Relaxed surfaces of Cs2AgNbTe4 (Fddd)

Miller indices refer to the conventional cell with roughly a = 6.4 Å, b = 15.1 Å, c = 26.6 Å. A slab's termination, or an adsorbate's site, needn't be the most stable one. Unless it was free, the lattice is the bulk crystal's, which may come from another functional.

A (001) slab (2 Ag, 4 Cs, 2 Nb and 8 Te atoms), relaxed in r2SCAN+rVV10:
16
Lattice="6.406 0 0 3.203 7.5407 0 0 0 26.6448" pbc="T T F"
Cs 4.004 5.656 8.272
Te 4.119 0.364 8.434
Te 7.091 3.406 8.434
Ag 2.402 1.885 10.016
Nb 5.605 1.885 9.976
Te 0.664 0.345 11.54
Te 4.14 3.426 11.54
Cs 7.207 5.656 11.825
Cs 5.605 1.885 14.82
Te 2.266 4.115 15.105
Te 5.742 7.196 15.105
Ag 4.004 5.656 16.629
Nb 7.207 5.656 16.669
Te 5.721 4.134 18.211
Te 8.693 7.177 18.211
Cs 2.402 1.885 18.373

A (011) slab (4 Ag, 8 Cs, 4 Nb and 16 Te atoms), relaxed in r2SCAN+rVV10:
32
Lattice="6.406 0 0 0 15.278 0 0 0 27.7092" pbc="T T F"
Cs 0.545 2.564 8.349
Cs 2.658 10.203 8.349
Te 0.882 6.647 8.418
Te 2.321 14.286 8.418
Te 3.764 3.852 9.919
Te 5.845 11.491 9.919
Nb 2.315 5.969 10.511
Ag 5.527 5.96 10.468
Nb 0.888 13.608 10.511
Ag 4.082 13.599 10.468
Te 5.799 0.379 11.23
Te 3.81 8.018 11.23
Te 0.822 5.296 12.575
Te 2.381 12.935 12.575
Cs 2.499 1.741 12.978
Cs 0.704 9.38 12.978
Cs 3.907 6.094 14.731
Cs 5.702 13.733 14.731
Te 5.584 2.539 15.134
Te 4.025 10.178 15.134
Te 0.607 7.455 16.479
Te 2.596 15.094 16.479
Ag 0.879 1.874 17.241
Nb 4.091 1.865 17.198
Ag 2.324 9.513 17.241
Nb 5.518 9.504 17.198
Te 2.642 3.982 17.79
Te 0.561 11.621 17.79
Te 5.524 1.187 19.291
Te 4.085 8.826 19.291
Cs 5.861 5.27 19.36
Cs 3.748 12.909 19.36

A (012) slab (6 Ag, 12 Cs, 6 Nb and 24 Te atoms), relaxed in r2SCAN+rVV10:
48
Lattice="6.406 0 0 3.203 20.0999 0 0 0 33.1953" pbc="T T F"
Te 7.208 5.227 8.316
Cs 0.457 1.464 9.298
Te 3.797 7.442 10.321
Nb 2.277 5.295 10.45
Ag 5.482 5.223 10.493
Te 3.688 3.074 10.575
Te 5.559 18.387 10.614
Cs 7.041 9.118 11.39
Cs 5.856 14.589 11.72
Te 7.227 5.424 12.671
Te 5.829 0.478 12.835
Nb 4.111 18.407 12.805
Ag 7.308 18.395 12.784
Te 4.102 11.16 12.9
Te 2.658 16.211 12.905
Cs 2.509 2.274 14.127
Cs 3.918 7.006 14.286
Te 5.595 18.437 14.983
Ag 2.344 11.209 15.076
Nb 5.545 11.206 15.12
Te 7.018 13.391 15.123
Te 7.026 9.029 15.292
Te 5.562 3.772 15.925
Cs 3.916 15.228 16.454
Cs 8.896 19.907 16.742
Te 4.047 11.264 17.27
Te 2.583 6.007 17.903
Te 2.591 1.644 18.073
Ag 0.859 3.827 18.12
Nb 4.064 3.83 18.075
Te 7.217 16.699 18.212
Cs 5.691 8.03 18.909
Cs 7.1 12.762 19.069
Te 5.507 3.876 20.295
Te 3.748 18.924 20.29
Te 3.78 14.558 20.36
Ag 5.504 16.741 20.411
Nb 8.701 16.728 20.391
Te 2.382 9.612 20.524
Cs 3.753 0.446 21.476
Cs 2.568 5.917 21.805
Te 5.921 11.961 22.621
Te 7.253 16.749 22.581
Nb 7.332 9.74 22.745
Ag 4.127 9.813 22.702
Te 5.812 7.594 22.874
Cs 2.746 13.572 23.897
Te 2.401 9.808 24.88

A (013) slab (6 Ag, 12 Cs, 6 Nb and 24 Te atoms), relaxed in r2SCAN+rVV10:
48
Lattice="6.406 0 0 0 26.2358 0 0 0 28.2438" pbc="T T F"
Te 4.119 6.107 8.207
Te 2.287 19.225 8.207
Te 0.665 8.738 9.729
Te 5.741 21.856 9.729
Cs 3.794 2.728 10.075
Cs 2.612 15.846 10.075
Ag 2.375 6.608 10.307
Nb 5.576 6.642 10.29
Ag 4.031 19.726 10.307
Nb 0.83 19.76 10.29
Cs 3.913 10.603 10.643
Cs 2.493 23.721 10.643
Te 0.607 4.519 10.919
Te 5.799 17.637 10.919
Te 0.921 12.764 11.962
Te 5.485 25.882 11.962
Te 4.1 7.186 12.425
Te 2.306 20.304 12.425
Te 2.538 2.189 13.701
Cs 0.796 8.923 13.722
Te 3.868 15.307 13.701
Cs 5.61 22.041 13.722
Ag 0.803 0.057 14.122
Nb 4.019 0.057 14.122
Nb 2.387 13.175 14.122
Ag 5.603 13.175 14.122
Cs 5.61 4.308 14.521
Te 3.868 11.043 14.543
Cs 0.796 17.426 14.521
Te 2.538 24.161 14.543
Te 2.306 6.045 15.819
Te 4.1 19.163 15.819
Te 5.485 0.467 16.282
Te 0.921 13.585 16.282
Te 5.799 8.712 17.325
Te 0.607 21.83 17.325
Cs 2.493 2.629 17.601
Cs 3.913 15.747 17.601
Ag 4.031 6.623 17.937
Ag 2.375 19.741 17.937
Nb 0.83 6.59 17.954
Nb 5.576 19.708 17.954
Cs 2.612 10.503 18.169
Cs 3.794 23.621 18.169
Te 5.741 4.494 18.515
Te 0.665 17.612 18.515
Te 2.287 7.125 20.037
Te 4.119 20.243 20.037
